Relaxed structures from a DFT study of interstitial Ca in Si (Fd-3m)

They can include metastable forms and reference structures, such as a clean host or a free molecule. Learned potentials proposed many of the starting structures, and made any amorphous part.

A periodic cell (CaSi256), relaxed in r2SCAN:
257
Lattice="-10.8885 10.8885 10.8885 10.8885 -10.8885 10.8885 10.8885 10.8885 -10.8885" pbc="T T T"
Si 9.529 9.53 -9.528
Si 10.887 8.177 -8.156
Si 9.529 6.805 -6.802
Si 6.817 9.52 -6.812
Si 6.803 14.968 -6.805
Si 5.453 10.881 -5.45
Si 10.889 5.443 -5.443
Si 8.169 8.163 -5.441
Si 13.609 8.164 -5.443
Si 10.886 10.885 -5.448
Si 8.164 13.608 -5.447
Si 9.528 4.081 -4.082
Si 14.972 4.086 -4.086
Si 6.811 6.798 -4.081
Si 12.248 6.804 -4.082
Si 4.088 9.528 -4.086
Si 9.528 9.525 -4.083
Si 6.805 12.247 -4.085
Si 4.082 14.972 -4.079
Si 5.444 2.717 -2.717
Si 10.889 2.721 -2.721
Si 16.333 2.727 -2.728
Si 2.726 5.443 -2.722
Si 8.17 5.443 -2.717
Si 13.607 5.441 -2.721
Si 5.445 8.161 -2.721
Si 10.888 8.164 -2.721
Si 2.718 10.886 -2.717
Si 8.165 10.886 -2.724
Si 5.444 13.609 -2.724
Si 2.724 16.34 -2.715
Si 4.084 1.358 -1.358
Si 9.528 1.36 -1.362
Si 6.805 4.082 -1.36
Si 12.248 4.08 -1.36
Si 4.08 6.807 -1.36
Si 9.53 6.804 -1.358
Si 14.965 6.8 -1.36
Si 1.354 9.534 -1.351
Si 6.804 9.528 -1.364
Si 12.247 9.525 -1.36
Si 9.525 12.247 -1.364
Si 4.083 12.254 -1.361
Si 1.37 15.024 -1.309
Si 0.001 0.002 -0.002
Si 5.445 -0.001 0.003
Si 2.719 2.722 -0.003
Si 8.167 2.72 0.001
Si 13.614 2.721 -0.001
Si 0 5.447 -0.001
Si 5.443 5.444 0
Si 10.888 5.443 0.003
Si 16.331 5.443 0
Si 2.72 8.168 0.001
Si 8.165 8.168 -0.003
Si 13.607 8.164 0.002
Si -0.008 10.895 0.013
Si 5.44 10.887 -0.001
Si 10.886 10.886 -0.002
Si 2.724 13.617 0.007
Si 8.16 13.605 -0.001
Si -0.001 16.364 0.031
Si 4.084 -1.36 1.362
Si 1.36 1.362 1.359
Si 6.804 1.365 1.362
Si 12.247 1.357 1.357
Si 17.7 1.363 1.354
Si -1.359 4.086 1.36
Si 4.076 4.084 1.356
Si 9.522 4.084 1.362
Si 14.969 4.082 1.363
Si 1.357 6.807 1.36
Si 6.803 6.811 1.356
Si 12.246 6.804 1.363
Si -1.366 9.523 1.364
Si 4.08 9.53 1.36
Si 9.525 9.528 1.359
Si 6.801 12.247 1.36
Si 1.364 12.253 1.364
Si -1.357 14.976 1.367
Si 4.088 14.972 1.366
Si 1.362 17.713 1.38
Si 13.693 0.012 2.64
Si 5.443 -2.722 2.723
Si 2.721 0.001 2.721
Si 8.161 -0.003 2.725
Si 19.057 0.003 2.718
Si 0 2.723 2.72
Si 5.436 2.73 2.719
Si 10.89 2.727 2.726
Si 16.332 2.722 2.718
Si -2.724 5.441 2.724
Si 2.718 5.447 2.72
Si 13.608 5.444 2.724
Si 8.158 5.451 2.719
Si -0.003 8.166 2.723
Si 5.441 8.169 2.72
Si 10.886 8.167 2.721
Si -2.724 10.885 2.724
Si 2.722 10.89 2.723
Si 8.164 10.888 2.72
Si 0.002 13.611 2.724
Si 5.447 13.612 2.725
Si -2.717 16.329 2.727
Si 2.723 16.334 2.724
Si 13.156 -2.268 3.178
Si 4.083 -4.082 4.084
Si 1.362 -1.358 4.086
Si 6.796 -1.356 4.089
Si -1.361 1.361 4.081
Si 4.08 1.364 4.079
Si 9.446 1.442 4.071
Si 14.976 1.357 4.086
Si 1.358 4.084 4.081
Si 6.753 4.135 4.073
Si 12.243 4.092 4.09
Si -1.364 6.804 4.083
Si 4.063 6.824 4.081
Si 9.523 6.808 4.079
Si 14.969 6.804 4.085
Si -4.086 9.525 4.084
Si 1.357 9.531 4.082
Si 6.803 9.529 4.081
Si 12.245 9.526 4.086
Si -1.351 12.238 4.082
Si 9.526 12.249 4.081
Si 4.083 12.251 4.083
Si -4.053 14.94 4.083
Si 1.362 14.973 4.084
Ca 11.574 -0.685 4.773
Si 5.445 -5.441 5.443
Si 8.162 -2.719 5.443
Si 5.431 0.005 5.45
Si 2.719 2.722 5.44
Si 13.606 2.726 5.443
Si -0.003 5.443 5.442
Si 16.329 5.443 5.443
Si 5.412 5.475 5.444
Si -2.725 8.165 5.444
Si 2.711 8.177 5.445
Si 8.165 8.169 5.44
Si -5.444 10.887 5.446
Si 0.002 10.885 5.446
Si 5.444 10.891 5.442
Si -2.704 13.591 5.446
Si 2.722 13.612 5.444
Si 13.695 -2.807 5.457
Si 8.104 2.784 5.451
Si 10.881 5.457 5.45
Si -5.393 16.28 5.454
Si 9.982 0.906 6.35
Si 6.803 -4.083 6.81
Si 12.247 -4.088 6.802
Si 4.079 -1.366 6.808
Si 1.361 1.35 6.794
Si 6.784 1.368 6.812
Si -1.364 4.08 6.802
Si 4.075 4.087 6.8
Si 9.518 4.104 6.812
Si -4.088 6.804 6.803
Si 1.356 6.805 6.802
Si 6.8 6.813 6.8
Si 12.253 6.808 6.808
Si -6.805 9.528 6.806
Si -1.363 9.526 6.804
Si 4.082 9.532 6.802
Si 9.537 9.527 6.794
Si -4.082 12.247 6.807
Si 1.361 12.251 6.804
Si 6.807 12.251 6.802
Si -6.799 14.964 6.808
Si 9.443 -1.374 6.89
Si 12.261 1.445 6.89
Si -0.003 2.702 8.146
Si 8.185 10.89 8.147
Si 10.889 -8.166 8.165
Si 8.167 -5.445 8.164
Si 5.436 -2.726 8.174
Si 10.89 -2.719 8.172
Si 2.719 -0.005 8.165
Si 8.101 0.008 8.23
Si 5.427 2.727 8.171
Si 10.878 2.786 8.23
Si -2.728 5.443 8.16
Si 2.716 5.44 8.159
Si 8.159 5.46 8.171
Si -5.442 8.169 8.167
Si -0.005 8.163 8.163
Si 5.447 8.172 8.159
Si 10.891 8.169 8.166
Si -8.166 10.888 8.167
Si -2.721 10.887 8.167
Si 2.724 10.893 8.163
Si 9.528 -9.526 9.525
Si 6.805 -6.805 9.527
Si 12.248 -6.805 9.524
Si 9.522 -4.084 9.528
Si 4.076 1.355 9.53
Si 9.518 1.369 9.548
Si -4.084 4.082 9.527
Si 1.36 4.052 9.496
Si 6.803 4.084 9.527
Si -6.801 6.81 9.528
Si -1.365 6.797 9.519
Si 4.087 6.8 9.51
Si 9.532 6.812 9.53
Si -9.526 9.529 9.528
Si -4.081 9.528 9.529
Si 1.366 9.521 9.514
Si 6.835 9.527 9.496
Si 4.09 12.252 9.519
Si 6.752 -1.371 9.579
Si -0.011 5.392 10.836
Si 5.495 10.898 10.836
Si 8.17 -8.161 10.888
Si 8.158 -2.725 10.895
Si 5.412 0 10.919
Si 2.716 2.715 10.883
Si 8.158 2.729 10.904
Si -5.444 5.445 10.889
Si 5.443 5.444 10.887
Si -8.165 8.168 10.89
Si -2.722 8.161 10.887
Si 2.728 8.159 10.868
Si 8.172 8.171 10.883
Si 0.005 10.883 10.879
Si 1.357 1.358 12.249
Si -1.365 4.076 12.242
Si 4.088 4.067 12.242
Si 1.367 6.743 12.186
Si 6.82 6.799 12.242
Si -1.358 9.529 12.245
Si 4.145 9.52 12.186
Si 6.803 -4.089 12.254
Si 4.063 -1.364 12.268
Si 6.799 1.356 12.256
Si -4.083 6.807 12.251
Si -0.013 8.084 13.529
Si 5.441 -2.724 13.612
Si 2.71 0 13.621
Si -0.005 2.719 13.606
Si 5.447 2.716 13.616
Si -2.722 5.443 13.606
Si 2.728 5.424 13.601
Si 5.463 8.158 13.601
Si 4.082 1.358 14.975
Si -4.081 4.084 14.972
Si 1.367 4.07 14.965
Si 4.146 6.741 14.962
Si -1.358 6.8 14.974
Si 2.722 -2.721 16.334
Si 0.003 0.001 16.329
Si -2.721 2.723 16.33
Si 2.724 2.719 16.337
Si 0.006 5.434 16.327
Si 1.362 1.36 17.695
Si -1.36 4.082 17.692

A periodic cell (CaSi256), relaxed in HSE06:
257
Lattice="-10.8781 10.8781 10.8781 10.8781 -10.8781 10.8781 10.8781 10.8781 -10.8781" pbc="T T T"
Si 9.52 9.522 -9.518
Si 8.161 10.882 -8.162
Si 10.877 8.17 -8.147
Si 9.52 6.799 -6.795
Si 6.809 9.511 -6.806
Si 6.797 14.954 -6.798
Si 10.879 5.438 -5.437
Si 8.161 8.155 -5.435
Si 5.448 10.872 -5.445
Si 10.876 10.874 -5.443
Si 8.157 13.596 -5.441
Si 9.521 4.077 -4.077
Si 14.957 4.083 -4.082
Si 6.807 6.791 -4.075
Si 12.237 6.798 -4.078
Si 4.084 9.521 -4.082
Si 9.518 9.517 -4.078
Si 6.799 12.237 -4.08
Si 4.078 14.959 -4.075
Si 5.44 2.713 -2.713
Si 10.88 2.717 -2.718
Si 16.318 2.726 -2.725
Si 2.723 5.438 -2.72
Si 8.165 5.438 -2.713
Si 13.594 5.435 -2.719
Si 5.44 8.154 -2.72
Si 10.878 8.157 -2.718
Si 2.716 10.876 -2.714
Si 8.157 10.876 -2.721
Si 5.438 13.596 -2.721
Si 2.723 16.326 -2.712
Si 4.079 1.356 -1.356
Si 9.519 1.358 -1.36
Si 6.799 4.079 -1.359
Si 12.237 4.076 -1.359
Si 4.077 6.801 -1.36
Si 9.521 6.798 -1.356
Si 14.951 6.793 -1.358
Si 6.797 9.519 -1.363
Si 12.236 9.517 -1.358
Si 4.078 12.242 -1.358
Si 9.516 12.235 -1.362
Si 6.797 14.957 -1.36
Si 1.353 9.524 -1.35
Si 1.373 15.015 -1.302
Si 0.001 0.002 -0.001
Si 5.439 -0.001 0.003
Si 2.716 2.72 -0.003
Si 8.16 2.718 0
Si 13.602 2.719 -0.001
Si 0 5.442 -0.001
Si 5.438 5.44 -0.001
Si 10.878 5.438 0.003
Si 16.316 5.438 0.001
Si 2.718 8.16 0.001
Si 8.157 8.162 -0.003
Si 13.594 8.157 0.003
Si -0.008 10.885 0.011
Si 5.435 10.877 -0.001
Si 10.876 10.877 -0.001
Si 2.723 13.605 0.009
Si 8.152 13.591 -0.001
Si -0.001 16.351 0.034
Si 4.08 -1.358 1.362
Si 1.359 1.361 1.359
Si 6.797 1.364 1.36
Si 12.235 1.357 1.354
Si 17.685 1.364 1.353
Si -1.357 4.083 1.359
Si 4.073 4.08 1.354
Si 9.513 4.081 1.36
Si 14.955 4.079 1.362
Si 1.357 6.801 1.359
Si 6.797 6.805 1.354
Si 12.235 6.798 1.362
Si -1.364 9.515 1.363
Si 4.077 9.52 1.359
Si 9.517 9.519 1.359
Si 1.363 12.241 1.363
Si 6.795 12.235 1.359
Si -1.356 14.961 1.366
Si 4.085 14.959 1.367
Si 1.362 17.698 1.381
Si 13.684 0.013 2.633
Si 5.438 -2.718 2.721
Si 2.718 0.002 2.719
Si 8.152 -0.002 2.723
Si 0 2.721 2.719
Si 5.43 2.727 2.716
Si 10.88 2.725 2.723
Si 16.318 2.719 2.715
Si -2.721 5.435 2.723
Si 2.716 5.441 2.718
Si 8.151 5.447 2.716
Si 13.596 5.44 2.721
Si -0.002 8.158 2.72
Si 5.436 8.161 2.718
Si 10.876 8.159 2.719
Si -2.72 10.875 2.722
Si 2.72 10.88 2.72
Si 8.157 10.878 2.719
Si 0.003 13.598 2.722
Si 5.442 13.598 2.723
Si -2.714 16.313 2.724
Si 2.721 16.32 2.723
Si 13.142 -2.264 3.176
Si 4.08 -4.077 4.082
Si 1.361 -1.356 4.083
Si 6.788 -1.354 4.086
Si -1.36 1.36 4.078
Si 4.076 1.363 4.076
Si 9.431 1.446 4.067
Si 14.962 1.357 4.082
Si 1.358 4.08 4.078
Si 6.741 4.137 4.066
Si 12.231 4.089 4.086
Si -1.362 6.798 4.08
Si 4.058 6.82 4.077
Si 9.514 6.801 4.076
Si 14.955 6.798 4.082
Si -4.081 9.516 4.081
Si 1.356 9.522 4.078
Si 6.797 9.52 4.078
Si 12.233 9.517 4.083
Si -1.349 12.226 4.079
Si 4.08 12.239 4.08
Si -4.046 14.923 4.079
Si 1.361 14.958 4.081
Ca 11.558 -0.68 4.759
Si 5.439 -5.436 5.439
Si 2.718 -2.72 5.441
Si 8.152 -2.717 5.437
Si 5.427 0.007 5.446
Si 2.717 2.72 5.436
Si 13.594 2.725 5.437
Si 8.088 2.79 5.441
Si -0.003 5.438 5.438
Si 16.314 5.438 5.439
Si 5.405 5.473 5.44
Si 10.871 5.45 5.446
Si -2.721 8.157 5.439
Si 2.707 8.17 5.44
Si 8.158 8.161 5.436
Si -5.439 10.876 5.441
Si 0.003 10.874 5.441
Si 5.44 10.88 5.438
Si -2.699 13.576 5.442
Si 2.72 13.599 5.439
Si 13.684 -2.807 5.453
Si -5.382 16.259 5.453
Si 9.974 0.904 6.344
Si 9.519 -6.799 6.798
Si 6.797 -4.079 6.804
Si 12.235 -4.085 6.796
Si 4.076 -1.363 6.803
Si 1.36 1.348 6.788
Si 6.784 1.366 6.806
Si -1.362 4.077 6.796
Si 4.073 4.083 6.795
Si 9.511 4.093 6.806
Si -4.084 6.798 6.796
Si 1.356 6.799 6.797
Si 6.795 6.805 6.795
Si 12.241 6.802 6.803
Si -6.799 9.519 6.8
Si -1.361 9.516 6.798
Si 4.079 9.521 6.797
Si 9.529 9.517 6.787
Si -4.077 12.235 6.801
Si 1.361 12.238 6.798
Si 6.801 12.24 6.796
Si -6.792 14.949 6.803
Si 9.431 -1.373 6.886
Si 12.25 1.447 6.886
Si -0.003 2.698 8.138
Si 8.179 10.881 8.138
Si 10.88 -8.158 8.157
Si 8.16 -5.439 8.157
Si 5.43 -2.724 8.166
Si 10.88 -2.717 8.164
Si 2.716 -0.003 8.159
Si 8.088 0.001 8.229
Si 5.425 2.724 8.163
Si 10.877 2.79 8.229
Si -2.726 5.438 8.153
Si 2.715 5.435 8.153
Si 8.154 5.452 8.163
Si -5.436 8.162 8.159
Si -0.004 8.155 8.156
Si 5.442 8.163 8.153
Si 10.881 8.161 8.159
Si -8.158 10.878 8.16
Si -2.718 10.876 8.16
Si 2.723 10.882 8.156
Si 9.521 -9.517 9.516
Si 6.799 -6.798 9.518
Si 12.237 -6.798 9.516
Si 9.513 -4.079 9.52
Si 4.073 1.355 9.523
Si 9.511 1.366 9.532
Si 1.36 4.046 9.485
Si 6.798 4.08 9.519
Si -6.793 6.805 9.52
Si -1.364 6.792 9.51
Si 4.083 6.794 9.505
Si 9.522 6.805 9.523
Si -9.517 9.52 9.52
Si -4.077 9.519 9.519
Si 1.366 9.511 9.507
Si 6.832 9.518 9.485
Si 4.086 12.242 9.51
Si 6.741 -1.373 9.576
Si -0.014 5.382 10.821
Si 5.496 10.891 10.821
Si 8.164 -8.153 10.877
Si 8.151 -2.724 10.887
Si 5.405 0.001 10.912
Si 2.714 2.714 10.875
Si 8.154 2.724 10.892
Si -5.439 5.44 10.879
Si 5.439 5.439 10.878
Si -8.158 8.161 10.881
Si -2.72 8.154 10.877
Si 2.726 8.152 10.864
Si 8.164 8.163 10.875
Si 0.005 10.872 10.868
Si 6.797 -4.086 12.245
Si 1.356 1.357 12.238
Si 6.794 1.355 12.244
Si -1.364 4.071 12.231
Si 4.083 4.066 12.234
Si 1.36 6.729 12.168
Si -4.08 6.801 12.24
Si 6.812 6.794 12.234
Si -1.357 9.521 12.232
Si 4.149 9.517 12.168
Si 4.058 -1.362 12.259
Si -0.014 8.072 13.511
Si 5.436 -2.721 13.601
Si 2.707 0.001 13.61
Si -0.004 2.717 13.594
Si 5.442 2.713 13.602
Si -2.72 5.438 13.593
Si 2.726 5.426 13.591
Si 5.452 8.152 13.591
Si -1.361 1.359 14.956
Si 4.079 1.357 14.961
Si -4.077 4.08 14.959
Si 1.366 4.068 14.951
Si 4.149 6.728 14.957
Si -1.357 6.793 14.96
Si 2.719 -2.719 16.319
Si 0.003 0.002 16.314
Si -2.718 2.721 16.316
Si 2.723 2.717 16.321
Si 0.005 5.429 16.311
Si 1.361 1.359 17.678

A periodic cell (CaSi256, charge +2), relaxed in DD-r2SCAN (8.5% exact exchange):
257
Lattice="-10.8755 10.8755 10.8755 10.8755 -10.8755 10.8755 10.8755 10.8755 -10.8755" pbc="T T T"
Si 8.151 8.151 -5.433
Si 6.792 6.792 -4.074
Si 12.224 6.762 -4.043
Si 9.493 9.494 -4.04
Si 6.762 12.225 -4.043
Si 8.16 5.438 -2.719
Si 13.601 5.416 -2.698
Si 10.88 8.147 -2.697
Si 5.437 8.16 -2.719
Si 8.147 10.88 -2.697
Si 5.416 13.602 -2.698
Si 9.517 1.357 -1.359
Si 6.803 4.079 -1.36
Si 4.079 6.803 -1.36
Si 12.231 4.068 -1.349
Si 9.513 6.79 -1.349
Si 6.789 9.514 -1.349
Si 4.067 12.231 -1.349
Si 2.818 2.818 -0.1
Si 10.875 0 0.001
Si 8.163 2.721 -0.003
Si 13.591 2.713 0.005
Si 10.877 5.434 0.005
Si 5.458 5.458 -0.008
Si 2.721 8.163 -0.003
Si 8.162 8.162 0.002
Si 0 10.875 0.001
Si 5.434 10.877 0.005
Si 2.713 13.591 0.005
Si 1.486 1.486 1.233
Si 17.633 1.381 1.337
Si 1.381 17.633 1.337
Si 9.519 -1.358 1.361
Si 6.81 1.361 1.358
Si 12.231 1.358 1.361
Si 4.113 4.113 1.369
Si 9.517 4.077 1.362
Si 14.943 4.085 1.357
Si 1.36 6.81 1.358
Si 6.807 6.807 1.363
Si 12.232 6.798 1.361
Si -1.358 9.519 1.361
Si 4.077 9.518 1.362
Si 9.517 9.517 1.362
Si 1.357 12.231 1.361
Si 6.798 12.232 1.361
Si 4.085 14.943 1.357
Si 10.875 -2.718 2.719
Ca -0.001 0 2.719
Si 2.826 0 2.719
Si 8.163 0 2.719
Si 13.587 0 2.719
Si 18.924 0 2.719
Si 5.459 2.728 2.714
Si 10.875 2.717 2.719
Si 16.291 2.728 2.724
Si 0 2.826 2.719
Si 8.162 5.441 2.717
Si 13.588 5.441 2.721
Si 2.728 5.459 2.714
Si 0 8.163 2.719
Si 5.441 8.162 2.717
Si 10.875 8.157 2.719
Si -2.718 10.875 2.719
Si 2.717 10.875 2.719
Si 8.157 10.875 2.719
Si 0 13.587 2.719
Si 5.441 13.589 2.721
Si 2.728 16.291 2.724
Si 0 18.924 2.719
Si 6.81 -1.361 4.08
Si 12.231 -1.358 4.077
Si 17.633 -1.382 4.1
Si 4.117 1.381 4.1
Si 9.519 1.358 4.077
Si 14.941 1.361 4.08
Si 1.381 4.117 4.1
Si 6.807 4.085 4.08
Si 12.233 4.077 4.076
Si -1.361 6.81 4.08
Si 4.085 6.807 4.08
Si 9.518 6.798 4.076
Si 1.357 9.519 4.077
Si 6.798 9.518 4.076
Si -1.358 12.231 4.077
Si 4.077 12.233 4.076
Si 1.36 14.941 4.08
Si -1.382 17.634 4.1
Si 1.486 -1.486 4.205
Si -1.487 1.486 4.205
Si 8.163 -2.722 5.44
Si 13.591 -2.714 5.432
Si 5.459 -0.006 5.447
Si 10.875 0 5.437
Si 16.291 0.005 5.447
Si 2.723 2.723 5.442
Si 8.159 2.713 5.432
Si 13.587 2.721 5.44
Si 5.437 5.437 5.434
Si 10.873 5.434 5.432
Si -0.006 5.459 5.447
Si -2.722 8.163 5.44
Si 2.713 8.159 5.432
Si 8.154 8.154 5.43
Si 0 10.875 5.437
Si 5.434 10.873 5.432
Si -2.714 13.592 5.432
Si 2.721 13.587 5.44
Si 0.005 16.291 5.447
Si 2.818 -2.819 5.537
Si 0 0 5.545
Si -2.819 2.818 5.537
Si 6.803 -4.08 6.798
Si 12.231 -4.068 6.787
Si 9.517 -1.357 6.796
Si 14.943 -1.362 6.804
Si 4.113 -1.35 6.832
Si 1.381 1.381 6.836
Si 6.807 1.361 6.804
Si 12.233 1.357 6.796
Si -1.35 4.113 6.832
Si 4.083 4.083 6.802
Si 9.519 4.067 6.787
Si 14.947 4.079 6.798
Si -4.08 6.803 6.798
Si 1.361 6.807 6.804
Si 6.796 6.796 6.791
Si 12.237 6.79 6.787
Si -1.357 9.518 6.796
Si 4.067 9.519 6.787
Si 9.514 9.514 6.784
Si -4.068 12.231 6.787
Si 1.356 12.233 6.796
Si 6.789 12.237 6.787
Si -1.362 14.943 6.804
Si 4.079 14.947 6.798
Si 13.601 -5.417 8.136
Si 8.149 5.416 8.136
Si 5.416 8.149 8.136
Si 10.87 8.147 8.135
Si 8.147 10.87 8.135
Si -5.417 13.602 8.136
Si 8.16 -5.438 8.157
Si 5.458 -2.727 8.177
Si 10.877 -2.714 8.153
Si 2.728 -0.005 8.178
Si 8.162 -0.002 8.16
Si 13.588 0.002 8.16
Si -0.006 2.728 8.178
Si 5.437 2.715 8.156
Si 10.873 2.713 8.153
Si 2.714 5.437 8.156
Si 13.59 5.438 8.157
Si -2.727 5.458 8.177
Si -5.438 8.16 8.157
Si -0.002 8.162 8.16
Si -2.714 10.877 8.153
Si 2.713 10.873 8.153
Si 0.001 13.589 8.16
Si 5.437 13.59 8.157
Si 6.792 -6.793 9.511
Si 12.224 -6.762 9.481
Si 4.079 -4.08 9.522
Si 9.513 -4.068 9.509
Si 1.36 -1.361 9.529
Si 6.807 -1.356 9.526
Si 12.232 -1.358 9.517
Si -1.361 1.361 9.529
Si 4.085 1.361 9.526
Si 9.518 1.357 9.517
Si -4.08 4.079 9.522
Si 1.361 4.085 9.526
Si 6.796 4.072 9.515
Si 12.237 4.068 9.509
Si -6.793 6.792 9.511
Si -1.356 6.807 9.526
Si 4.072 6.796 9.515
Si 9.526 6.762 9.481
Si -4.069 9.514 9.509
Si 1.357 9.518 9.517
Si 6.762 9.526 9.481
Si -6.763 12.225 9.481
Si 4.068 12.237 9.509
Si 8.057 8.057 10.776
Si 8.151 -8.152 10.871
Si 5.437 -5.438 10.879
Si 10.88 -5.416 10.866
Si 2.721 -2.722 10.882
Si 8.162 -2.717 10.881
Si 0 0 10.882
Si 5.441 -0.002 10.881
Si -2.722 2.721 10.882
Si 2.713 2.713 10.878
Si 8.154 2.711 10.873
Si -5.438 5.438 10.879
Si -0.002 5.441 10.881
Si 5.416 5.416 10.868
Si 10.87 5.416 10.866
Si -8.152 8.151 10.87
Si -2.717 8.162 10.881
Si 2.711 8.154 10.873
Si -5.417 10.88 10.866
Si 5.416 10.87 10.866
Si 9.389 9.389 12.108
Si 9.493 -6.759 12.213
Si 6.789 -4.068 12.233
Si 4.077 -1.357 12.237
Si 1.357 1.358 12.238
Si 6.798 1.357 12.237
Si -1.357 4.077 12.237
Si 4.067 4.068 12.238
Si 9.514 4.065 12.233
Si -4.069 6.79 12.233
Si 1.357 6.798 12.237
Si 6.762 6.762 12.245
Si -6.759 9.494 12.213
Si 4.065 9.514 12.233
Si 8.147 -5.416 13.599
Si 5.434 -2.714 13.596
Si 2.717 0 13.594
Si 0 2.718 13.594
Si 5.434 2.713 13.592
Si -2.714 5.434 13.596
Si 2.713 5.434 13.592
Si 8.147 5.416 13.589
Si -5.417 8.147 13.599
Si 5.416 8.147 13.589
Si 6.762 -6.762 14.944
Si -6.763 6.762 14.944
Si 4.067 -4.068 14.95
Si 1.357 -1.358 14.95
Si 6.798 -1.358 14.951
Si -1.358 1.358 14.95
Si 4.077 1.357 14.952
Si -4.068 4.067 14.95
Si 1.356 4.077 14.952
Si 6.789 4.068 14.956
Si -1.358 6.798 14.951
Si 4.068 6.79 14.956
Si 5.416 -5.417 16.321
Si 2.713 -2.714 16.311
Si 0 0 16.306
Si 5.441 0.002 16.308
Si -2.714 2.713 16.311
Si 2.721 2.721 16.306
Si -5.417 5.416 16.321
Si 0.001 5.441 16.308
Si 5.437 5.438 16.309
Si 4.085 -1.362 17.662
Si 1.36 1.361 17.66
Si -1.362 4.085 17.662
Si 4.079 4.079 17.667
Si 2.728 0.005 19.01
Si 0.005 2.728 19.01
Si 1.381 -1.382 20.353
Si -1.382 1.381 20.353
Si 0 0 21.643
